Relaxed structures: Pnma YAlO3(001) on R-3m KLaO2(10-14)

2 cells of YAlO3(001) on 3 of KLaO2(10-14), with [010] along [20-2-1]; the film is strained by +4.7% and +2.0% in the plane and −2.0% along its normal. The learned potential PET-MAD placed the film on the substrate, for up to three pairs of terminations. DFT then relaxed up to 6 Å on each side of the interface, with the rest of the substrate held and the rest of the film rigid, and the same atoms of each slab alone.

The interface (28 Al, 21 K, 21 La, 126 O and 28 Y atoms), relaxed in r2SCAN+rVV10:
224
Lattice="0 7.5034 0 -11.1099 0 0 0 0 50.4" pbc="T T F"
K -11.106 4.115 7.562
K -7.402 4.115 7.562
K -3.699 4.115 7.562
La -7.407 0.26 7.722
La -3.704 0.26 7.722
La -0.001 0.26 7.722
O -9.26 6.309 7.657
O -5.557 6.309 7.657
O -1.853 6.309 7.657
O -9.259 1.926 7.907
O -5.556 1.926 7.907
O -1.853 1.926 7.907
O -11.108 0.546 10.057
O -7.404 0.546 10.057
O -3.701 0.546 10.057
La -9.261 2.17 10.263
La -5.558 2.17 10.263
La -1.855 2.17 10.263
K -9.257 5.883 10.324
K -5.553 5.883 10.324
K -1.85 5.883 10.324
O -7.408 3.742 10.503
O -3.704 3.742 10.503
O -0.001 3.742 10.503
O -9.258 2.35 12.738
O -5.555 2.35 12.738
O -1.852 2.35 12.738
K -7.407 0.192 12.933
K -3.703 0.192 12.933
K 0 0.192 12.933
La -7.407 3.944 12.933
La -3.703 3.944 12.933
La 0 3.944 12.933
O -9.258 5.538 13.128
O -5.555 5.538 13.128
O -1.852 5.538 13.128
O -7.407 4.178 15.373
O -3.703 4.178 15.373
O 0 4.178 15.373
K -9.258 2.02 15.568
K -5.555 2.02 15.568
K -1.852 2.02 15.568
La -9.258 5.772 15.568
La -5.555 5.772 15.568
La -1.852 5.772 15.568
O -7.407 7.366 15.764
O -3.703 7.366 15.764
O 0 7.366 15.764
O -9.258 6.005 18.008
O -5.555 6.005 18.008
O -1.852 6.005 18.008
La -7.407 0.096 18.204
La -3.703 0.096 18.204
La 0 0.096 18.204
K -7.407 3.848 18.204
K -3.703 3.848 18.204
K 0 3.848 18.204
O -9.258 1.69 18.399
O -5.555 1.69 18.399
O -1.852 1.69 18.399
O -7.431 0.298 20.633
O -3.663 0.299 20.635
O -0.008 0.268 20.673
K -5.575 5.59 20.728
La -5.549 1.875 20.829
K -1.874 5.648 20.751
La -9.265 1.869 20.906
La -1.845 1.93 20.877
K -9.197 5.648 20.867
O -3.665 3.49 21.039
O -7.465 3.448 21.154
O -11.064 3.584 21.179
O -5.534 1.975 23.159
O -1.785 2.23 23.235
O -5.614 5.108 23.177
O -9.364 2.099 23.344
La -7.264 3.618 23.541
La -3.823 3.628 23.52
K -3.912 7.286 23.503
K -0.128 0.022 23.605
La -11.039 3.639 23.633
K -7.189 7.354 23.716
O -8.954 5.128 24.313
O -2.53 5.197 24.704
O -5.018 3.591 25.864
O -5.017 7.1 25.92
O -10.698 3.596 25.968
O -10.615 7.079 25.982
Y -9.328 5.351 26.492
O -6.601 1.592 26.577
Y -3.656 5.38 26.573
O -1.062 1.569 26.674
Y -9.891 1.572 26.921
Y -4.321 1.569 26.921
Al -6.529 3.457 26.95
Al -1.057 3.46 27.025
Al -6.528 7.211 26.954
Al -0.999 7.196 27.012
O -6.878 5.33 27.076
O -1.271 5.339 27.303
O -8.329 3.177 27.703
O -2.795 3.187 27.737
O -8.314 7.488 27.71
O -2.79 7.471 27.734
O -5.541 3.156 28.438
O -11.091 0.026 28.5
O -5.552 0.011 28.458
O -11.1 3.133 28.486
O -9.579 5.331 28.908
O -4.05 5.333 28.921
Y -7.054 1.584 29.235
Y -1.5 1.573 29.25
Al -9.412 3.497 29.319
Al -3.862 3.5 29.332
Al -9.407 7.164 29.327
Al -3.865 7.165 29.339
Y -6.282 5.332 29.454
Y -0.692 5.331 29.504
O -9.252 1.579 29.718
O -3.727 1.578 29.712
O -7.756 3.788 30.331
O -2.213 3.786 30.345
O -7.758 6.871 30.335
O -2.212 6.875 30.346
O -10.509 3.8 30.9
O -4.971 3.803 30.883
O -10.507 6.858 30.905
O -4.968 6.856 30.89
O -6.492 1.577 31.441
O -0.938 1.577 31.441
Y -9.053 5.329 31.777
Y -3.498 5.329 31.777
Al -6.636 3.454 31.87
Al -1.081 3.454 31.87
Al -6.638 7.205 31.87
Al -1.083 7.205 31.87
Y -9.777 1.577 31.965
Y -4.222 1.577 31.965
O -6.781 5.33 32.3
O -1.226 5.33 32.3
O -8.294 0.044 32.889
O -2.739 0.044 32.889
O -8.294 3.111 32.889
O -2.739 3.111 32.889
O -11.072 0.043 33.383
O -5.517 0.043 33.383
O -11.071 3.112 33.383
O -5.516 3.112 33.383
O -9.558 5.329 33.972
O -4.003 5.329 33.972
Y -6.998 1.577 34.309
Y -1.443 1.577 34.309
Al -9.413 3.453 34.402
Al -3.858 3.453 34.402
Al -9.414 7.205 34.403
Al -3.859 7.205 34.403
Y -6.274 5.329 34.494
Y -0.719 5.329 34.494
O -9.269 1.577 34.832
O -3.714 1.577 34.832
O -7.755 3.794 35.421
O -2.201 3.794 35.421
O -7.756 6.864 35.42
O -2.201 6.864 35.42
O -10.533 3.795 35.914
O -4.978 3.795 35.914
O -10.534 6.863 35.915
O -4.979 6.863 35.915
O -6.492 1.577 36.504
O -0.938 1.577 36.504
Y -9.053 5.329 36.84
Y -3.498 5.329 36.84
Al -6.636 3.454 36.933
Al -1.081 3.454 36.933
Al -6.638 7.205 36.933
Al -1.083 7.205 36.933
Y -9.777 1.577 37.028
Y -4.222 1.577 37.028
O -6.781 5.33 37.363
O -1.226 5.33 37.363
O -8.31 0.057 37.912
O -2.755 0.057 37.912
O -8.311 3.098 37.911
O -2.756 3.098 37.911
O -11.057 3.103 38.45
O -5.503 3.103 38.45
O -11.059 0.052 38.451
O -5.504 0.052 38.451
O -9.571 5.329 39.059
O -4.016 5.329 39.059
Y -6.985 1.577 39.353
Y -1.43 1.577 39.353
Al -9.415 3.449 39.465
Al -3.86 3.449 39.465
Al -9.416 7.209 39.466
Al -3.862 7.209 39.466
Y -6.247 5.328 39.608
Y -0.693 5.328 39.608
O -9.245 1.577 39.898
O -3.69 1.577 39.898
O -7.738 3.73 40.341
O -2.183 3.73 40.341
O -7.739 6.927 40.342
O -2.184 6.927 40.342
O -10.551 3.749 41.053
O -4.996 3.749 41.053
O -10.551 6.907 41.053
O -4.996 6.907 41.053
O -6.377 1.577 41.776
O -0.822 1.577 41.776
Al -6.795 3.47 41.891
Al -1.24 3.47 41.891
Al -6.793 7.189 41.891
Al -1.238 7.189 41.891
Y -9.036 5.331 42.015
Y -3.481 5.331 42.015
Y -9.539 1.58 42.088
Y -3.984 1.58 42.088
O -6.743 5.329 42.204
O -1.188 5.329 42.204
O -8.361 3.289 42.833
O -2.806 3.289 42.833
O -8.36 7.371 42.832
O -2.805 7.371 42.832

The strained slab of Pnma YAlO3(001) alone (28 Al, 84 O and 28 Y atoms), relaxed in r2SCAN+rVV10:
140
Lattice="0 7.5034 0 -11.1099 0 0 0 0 30.24" pbc="T T F"
O -10.46 3.613 6.697
O -4.905 3.613 6.697
O -10.46 7.028 6.697
O -4.905 7.028 6.697
O -6.512 1.568 7.323
O -0.957 1.568 7.323
Y -9.269 5.321 7.433
Y -3.714 5.321 7.433
Y -9.78 1.569 7.502
Y -4.225 1.569 7.502
Al -6.46 3.432 7.64
Al -0.905 3.432 7.64
Al -6.46 7.209 7.64
Al -0.905 7.209 7.64
O -6.888 5.32 7.754
O -1.333 5.32 7.754
O -8.266 3.146 8.464
O -2.711 3.146 8.464
O -8.267 7.494 8.464
O -2.712 7.494 8.464
O -11.081 3.169 9.189
O -5.526 3.169 9.189
O -11.081 7.47 9.189
O -5.526 7.47 9.189
O -9.571 5.32 9.62
O -4.016 5.32 9.62
Y -7.02 1.568 9.921
Y -1.465 1.568 9.921
Al -9.401 3.45 10.059
Al -3.846 3.45 10.059
Al -9.401 7.191 10.059
Al -3.846 7.191 10.059
Y -6.27 5.32 10.187
Y -0.715 5.32 10.187
O -9.249 1.568 10.457
O -3.695 1.568 10.457
O -7.759 3.791 11.064
O -2.205 3.791 11.064
O -7.76 6.85 11.064
O -2.205 6.85 11.064
O -10.51 3.802 11.606
O -4.955 3.802 11.606
O -10.51 6.838 11.606
O -4.955 6.838 11.606
O -6.485 1.568 12.162
O -0.93 1.568 12.162
Y -9.045 5.32 12.497
Y -3.49 5.32 12.497
Al -6.629 3.445 12.59
Al -1.074 3.445 12.59
Al -6.63 7.196 12.59
Al -1.075 7.196 12.59
Y -9.769 1.568 12.685
Y -4.214 1.568 12.685
O -6.774 5.321 13.02
O -1.219 5.321 13.02
O -8.286 0.035 13.61
O -2.731 0.035 13.61
O -8.286 3.102 13.609
O -2.731 3.102 13.609
O -11.064 0.034 14.104
O -5.509 0.034 14.104
O -11.063 3.103 14.104
O -5.508 3.103 14.104
O -9.55 5.32 14.693
O -3.995 5.32 14.693
Y -6.99 1.568 15.03
Y -1.435 1.568 15.03
Al -9.405 3.444 15.123
Al -3.85 3.444 15.123
Al -9.406 7.196 15.123
Al -3.852 7.196 15.123
Y -6.266 5.32 15.215
Y -0.711 5.32 15.215
O -9.261 1.568 15.552
O -3.707 1.568 15.552
O -7.748 3.785 16.141
O -2.193 3.785 16.141
O -7.748 6.855 16.14
O -2.193 6.855 16.14
O -10.526 3.786 16.635
O -4.971 3.786 16.635
O -10.527 6.854 16.635
O -4.972 6.854 16.635
O -6.485 1.568 17.224
O -0.93 1.568 17.224
Y -9.045 5.32 17.56
Y -3.49 5.32 17.56
Y -9.769 1.568 17.748
Y -4.214 1.568 17.748
Al -6.629 3.445 17.653
Al -1.074 3.445 17.653
Al -6.63 7.196 17.653
Al -1.075 7.196 17.653
O -6.774 5.321 18.083
O -1.219 5.321 18.083
O -8.302 0.048 18.632
O -2.747 0.048 18.632
O -8.303 3.089 18.632
O -2.748 3.089 18.632
O -11.051 0.043 19.171
O -5.496 0.043 19.171
O -11.05 3.094 19.17
O -5.495 3.094 19.17
O -9.564 5.32 19.779
O -4.009 5.32 19.779
Y -6.977 1.568 20.073
Y -1.422 1.568 20.073
Al -9.408 3.44 20.186
Al -3.853 3.44 20.186
Al -9.409 7.2 20.186
Al -3.854 7.2 20.186
Y -6.24 5.319 20.328
Y -0.685 5.319 20.328
O -9.237 1.568 20.619
O -3.682 1.568 20.619
O -7.73 3.721 21.061
O -2.175 3.721 21.061
O -7.731 6.918 21.063
O -2.176 6.918 21.063
O -10.543 3.74 21.773
O -4.989 3.74 21.773
O -10.543 6.898 21.773
O -4.988 6.898 21.773
O -6.369 1.568 22.497
O -0.814 1.568 22.497
Al -6.787 3.461 22.612
Al -1.232 3.461 22.612
Al -6.786 7.18 22.612
Al -1.231 7.18 22.612
Y -9.029 5.322 22.736
Y -3.474 5.322 22.736
Y -9.531 1.571 22.808
Y -3.976 1.571 22.808
O -6.735 5.32 22.924
O -1.181 5.32 22.924
O -8.353 3.28 23.553
O -2.798 3.28 23.553
O -8.352 7.362 23.553
O -2.797 7.362 23.553

The interface (28 Al, 21 K, 21 La, 126 O and 28 Y atoms), relaxed in r2SCAN+rVV10:
224
Lattice="0 7.5034 0 -11.1099 0 0 0 0 50.4" pbc="T T F"
K -11.106 4.115 7.28
K -7.402 4.115 7.28
K -3.699 4.115 7.28
La -7.407 0.26 7.44
La -3.704 0.26 7.44
La -0.001 0.26 7.44
O -9.26 6.309 7.375
O -5.557 6.309 7.375
O -1.853 6.309 7.375
O -9.259 1.926 7.625
O -5.556 1.926 7.625
O -1.853 1.926 7.625
O -11.108 0.546 9.775
O -7.404 0.546 9.775
O -3.701 0.546 9.775
La -9.261 2.17 9.981
La -5.558 2.17 9.981
La -1.855 2.17 9.981
K -9.257 5.883 10.042
K -5.553 5.883 10.042
K -1.85 5.883 10.042
O -7.408 3.742 10.222
O -3.704 3.742 10.222
O -0.001 3.742 10.222
O -9.258 2.35 12.456
O -5.555 2.35 12.456
O -1.852 2.35 12.456
K -7.407 0.192 12.651
K -3.703 0.192 12.651
K 0 0.192 12.651
La -7.407 3.944 12.651
La -3.703 3.944 12.651
La 0 3.944 12.651
O -9.258 5.538 12.847
O -5.555 5.538 12.847
O -1.852 5.538 12.847
O -7.407 4.178 15.091
O -3.703 4.178 15.091
O 0 4.178 15.091
K -9.258 2.02 15.287
K -5.555 2.02 15.287
K -1.852 2.02 15.287
La -9.258 5.772 15.287
La -5.555 5.772 15.287
La -1.852 5.772 15.287
O -7.407 7.366 15.482
O -3.703 7.366 15.482
O 0 7.366 15.482
O -9.258 6.005 17.727
O -5.555 6.005 17.727
O -1.852 6.005 17.727
La -7.407 0.096 17.922
La -3.703 0.096 17.922
La 0 0.096 17.922
K -7.407 3.848 17.922
K -3.703 3.848 17.922
K 0 3.848 17.922
O -9.258 1.69 18.117
O -5.555 1.69 18.117
O -1.852 1.69 18.117
O -3.689 0.325 20.349
O -7.407 0.306 20.376
O -0.001 0.287 20.365
La -5.554 1.889 20.545
K -5.56 5.621 20.483
La -9.281 1.905 20.573
La -1.836 1.916 20.596
K -9.238 5.665 20.596
K -1.825 5.695 20.617
O -7.434 3.462 20.719
O -3.689 3.537 20.852
O -0.025 3.585 20.931
O -9.348 2.14 22.914
O -1.862 2.162 22.926
O -5.494 2.087 22.96
O -5.562 5.163 23.033
La -7.375 3.614 23.173
La -3.808 3.736 23.195
K -3.662 7.454 23.176
K -7.163 7.356 23.267
La -0.049 3.599 23.356
K -10.771 7.438 23.546
O -1.843 5.346 23.843
O -8.981 5.289 23.868
O -7.754 3.267 25.536
O -1.113 3.18 25.603
O -3.337 7.414 25.751
O -9.279 0.049 25.938
Y -8.434 5.376 25.959
Y -2.06 5.377 25.984
O -4.432 4.924 26.133
O -6.532 6.897 26.3
O -10.774 5.353 26.502
Al -4.777 6.727 26.523
Y -7.604 1.421 26.573
Y -2.216 1.526 26.758
O -5.366 1.958 27.049
Al -11.096 3.505 27.006
Al -5.327 3.709 27.088
Al -10.626 7.293 27.052
O -11.065 1.628 27.298
O -1.35 6.988 27.656
O -6.87 4.233 27.88
O -1.491 3.944 27.956
O -9.774 3.739 28.312
O -4.322 6.976 28.291
O -4.287 3.834 28.555
O -9.79 7.003 28.585
O -8.128 1.567 28.8
O -2.731 1.639 28.897
Al -8.083 3.653 29.242
Y -4.998 1.677 29.327
Y -0.174 5.398 29.277
Al -2.609 7.269 29.317
Al -2.631 3.63 29.362
Y -5.647 5.483 29.38
Y -10.498 1.726 29.494
Al -8.252 7.308 29.526
O -7.946 5.512 29.815
O -2.414 5.487 29.836
O -6.485 0.118 30.313
O -0.901 0.161 30.362
O -6.464 3.219 30.374
O -0.881 3.234 30.402
O -9.191 3.227 30.836
O -3.72 0.147 30.85
O -3.633 3.232 30.939
O -9.227 0.211 30.986
O -10.735 5.446 31.479
O -5.18 5.446 31.479
Y -7.741 1.694 31.815
Y -2.186 1.694 31.815
Al -10.88 3.57 31.908
Al -5.326 3.57 31.908
Al -10.879 7.322 31.908
Al -5.324 7.322 31.908
Y -8.465 5.445 32.003
Y -2.91 5.445 32.003
O -11.024 1.694 32.338
O -5.469 1.694 32.338
O -6.982 3.912 32.927
O -1.427 3.912 32.927
O -6.982 6.98 32.927
O -1.427 6.98 32.927
O -9.76 3.911 33.421
O -4.205 3.911 33.421
O -9.759 6.98 33.421
O -4.204 6.98 33.421
O -8.246 1.694 34.01
O -2.691 1.694 34.01
Y -5.686 5.445 34.347
Y -0.131 5.445 34.347
Al -8.102 3.57 34.441
Al -2.547 3.57 34.441
Al -8.101 7.321 34.44
Al -2.546 7.321 34.44
Y -10.517 1.694 34.532
Y -4.962 1.694 34.532
O -7.957 5.445 34.87
O -2.402 5.445 34.87
O -6.443 0.159 35.459
O -0.888 0.159 35.459
O -6.444 3.228 35.458
O -0.889 3.228 35.458
O -9.221 0.159 35.952
O -3.666 0.159 35.952
O -9.222 3.228 35.953
O -3.667 3.228 35.953
O -10.735 5.446 36.542
O -5.18 5.446 36.542
Y -7.741 1.694 36.878
Y -2.186 1.694 36.878
Al -10.88 3.57 36.971
Al -5.326 3.57 36.971
Al -10.879 7.322 36.971
Al -5.324 7.322 36.971
Y -8.465 5.445 37.066
Y -2.91 5.445 37.066
O -11.024 1.694 37.401
O -5.469 1.694 37.401
O -6.99 3.912 37.986
O -1.435 3.912 37.986
O -6.961 6.956 37.978
O -1.406 6.956 37.978
O -9.757 3.938 38.455
O -4.202 3.938 38.455
O -9.753 6.963 38.561
O -4.198 6.963 38.561
O -8.269 1.623 39.023
O -2.714 1.623 39.023
Al -8.089 3.54 39.482
Al -2.534 3.54 39.482
Al -8.039 7.333 39.452
Al -2.484 7.333 39.452
Y -10.566 1.727 39.597
Y -5.011 1.727 39.597
Y -5.643 5.391 39.558
Y -0.088 5.391 39.558
O -7.949 5.508 40.007
O -2.394 5.508 40.007
O -6.425 0.158 40.511
O -0.87 0.158 40.511
O -6.569 3.253 40.519
O -1.014 3.253 40.519
O -9.269 3.091 40.794
O -3.714 3.091 40.794
O -9.287 0.19 41.412
O -3.732 0.19 41.412
O -10.654 5.35 41.887
O -5.099 5.35 41.887
Al -11.016 0.081 42.09
Al -5.461 0.081 42.09
Y -7.708 1.939 42.141
Y -2.153 1.939 42.141
Al -10.249 3.569 42.192
Al -4.694 3.569 42.192
Y -8.207 5.773 42.21
Y -2.652 5.773 42.21
O -11.017 1.966 42.525
O -5.462 1.966 42.525
O -8.688 3.768 43.12
O -3.133 3.768 43.12
O -6.935 7.321 43.052
O -1.38 7.321 43.052

The strained slab of Pnma YAlO3(001) alone (28 Al, 84 O and 28 Y atoms), relaxed in r2SCAN+rVV10:
140
Lattice="0 7.5034 0 -11.1099 0 0 0 0 30.72" pbc="T T F"
O -1.139 3.305 6.598
O -8.968 3.317 6.902
O -3.275 7.407 6.904
O -9.102 7.43 7.027
O -4.489 5.016 7.294
Y -2.046 5.282 7.313
Al -10.664 3.407 7.524
O -10.808 5.429 7.532
Y -7.75 1.522 7.633
Al -4.741 6.812 7.719
Y -2.115 1.628 7.775
Y -8.452 5.377 7.768
O -5.439 1.951 7.913
Al -10.603 7.27 8.01
Al -5.269 3.674 8.13
O -6.539 6.821 8.075
O -10.973 1.595 8.195
O -6.912 4.04 8.828
O -1.297 6.982 8.78
O -1.636 3.942 8.98
O -9.739 3.821 9.369
O -4.206 7.009 9.441
O -9.691 6.895 9.52
O -4.338 3.771 9.625
O -8.187 1.589 9.836
O -2.696 1.658 9.936
Y -0.175 5.308 10.232
Al -8.079 3.56 10.338
Y -4.958 1.63 10.379
Al -2.657 3.616 10.418
Y -5.659 5.51 10.354
Al -2.542 7.278 10.364
Y -10.545 1.748 10.461
Al -8.22 7.306 10.527
O -7.901 5.478 10.789
O -2.409 5.476 10.895
O -6.484 0.119 11.331
O -0.887 0.184 11.389
O -6.482 3.185 11.392
O -0.867 3.229 11.411
O -3.705 0.17 11.908
O -9.194 3.205 11.872
O -9.227 0.192 11.97
O -3.645 3.213 11.973
O -10.737 5.438 12.497
O -5.182 5.438 12.497
Y -7.742 1.686 12.833
Y -2.188 1.686 12.833
Al -10.882 3.562 12.926
Al -5.327 3.562 12.926
Al -10.881 7.314 12.926
Al -5.326 7.314 12.926
Y -8.466 5.437 13.021
Y -2.911 5.437 13.021
O -11.026 1.687 13.356
O -5.471 1.687 13.356
O -6.983 3.904 13.946
O -1.428 3.904 13.946
O -6.984 6.972 13.945
O -1.429 6.972 13.945
O -9.762 3.904 14.44
O -4.207 3.904 14.44
O -9.76 6.972 14.44
O -4.205 6.972 14.44
O -8.248 1.686 15.028
O -2.693 1.686 15.028
Y -5.687 5.437 15.365
Y -0.132 5.437 15.365
Al -8.104 3.562 15.459
Al -2.549 3.562 15.459
Al -8.103 7.314 15.459
Al -2.548 7.314 15.459
Y -10.518 1.686 15.551
Y -4.963 1.686 15.551
O -7.959 5.437 15.888
O -2.404 5.437 15.888
O -6.445 0.151 16.477
O -0.89 0.151 16.477
O -6.446 3.221 16.476
O -0.891 3.221 16.476
O -9.223 0.152 16.971
O -3.668 0.152 16.971
O -9.224 3.22 16.971
O -3.669 3.22 16.971
O -10.737 5.438 17.56
O -5.182 5.438 17.56
Y -7.742 1.686 17.896
Y -2.188 1.686 17.896
Al -10.882 3.562 17.989
Al -5.327 3.562 17.989
Al -10.881 7.314 17.989
Al -5.326 7.314 17.989
Y -8.466 5.437 18.084
Y -2.911 5.437 18.084
O -11.026 1.687 18.419
O -5.471 1.687 18.419
O -6.992 3.905 19.004
O -1.437 3.905 19.004
O -6.963 6.948 18.997
O -1.408 6.948 18.997
O -9.758 3.93 19.474
O -4.203 3.93 19.474
O -9.754 6.955 19.579
O -4.199 6.955 19.579
O -8.27 1.616 20.042
O -2.715 1.616 20.042
Al -8.09 3.532 20.501
Al -2.535 3.532 20.501
Al -8.041 7.325 20.47
Al -2.486 7.325 20.47
Y -10.568 1.719 20.615
Y -5.013 1.719 20.615
Y -5.644 5.383 20.577
Y -0.089 5.383 20.577
O -7.951 5.5 21.025
O -2.396 5.5 21.025
O -6.426 0.15 21.53
O -0.871 0.15 21.53
O -6.571 3.245 21.538
O -1.016 3.245 21.538
O -9.271 3.083 21.813
O -3.716 3.083 21.813
O -9.289 0.182 22.431
O -3.734 0.182 22.431
O -10.656 5.342 22.905
O -5.101 5.342 22.905
Al -11.018 0.073 23.108
Al -5.463 0.073 23.108
Y -7.71 1.931 23.159
Y -2.155 1.931 23.159
Al -10.251 3.561 23.211
Al -4.696 3.561 23.211
Y -8.209 5.766 23.229
Y -2.654 5.766 23.229
O -11.018 1.958 23.544
O -5.463 1.958 23.544
O -8.689 3.761 24.139
O -3.134 3.761 24.139
O -6.936 7.313 24.071
O -1.381 7.313 24.071
